Relaxed point defects in Tb2Rh3Sn5 (Ibam)

Each is one defect in a periodic cell, named by the atoms that it adds and removes. Nearby atoms may have rearranged, and its site needn't be the most stable one. Unless it was free, the lattice is the bulk crystal's, which may come from another functional.

One interstitial H atom (HRh6Sn10Tb4), relaxed in PBEsol with the lattice free:
21
Lattice="0.0169 -0.0238 -6.2935 5.378 6.2905 -15.7211 5.2905 -6.289 15.6921" pbc="T T T"
Sn 5.292 3.57 -14.168
Sn 5.342 3.584 -11.001
Tb 2.976 1.792 -9.449
Rh 6.409 1.804 -9.408
Sn 1.885 1.008 -6.283
Rh 4.293 1.779 -6.266
Tb 7.683 1.964 -6.314
Rh 10.645 -0.008 -4.765
Sn 5.379 -0.042 -4.706
Sn 1.866 -1.082 -3.229
Sn 8.777 1.005 -3.213
Rh 0.091 0.039 -1.651
Sn 5.352 -0.062 -1.547
Tb 2.931 -1.919 -0.056
Sn 8.84 -0.866 -0.149
Rh 6.514 -1.881 0.067
H 7.55 -2.733 1.08
Rh 4.236 -1.832 3.134
Tb 7.754 -1.916 3.155
Sn 5.361 -3.576 4.712
Sn 5.189 -3.596 7.841
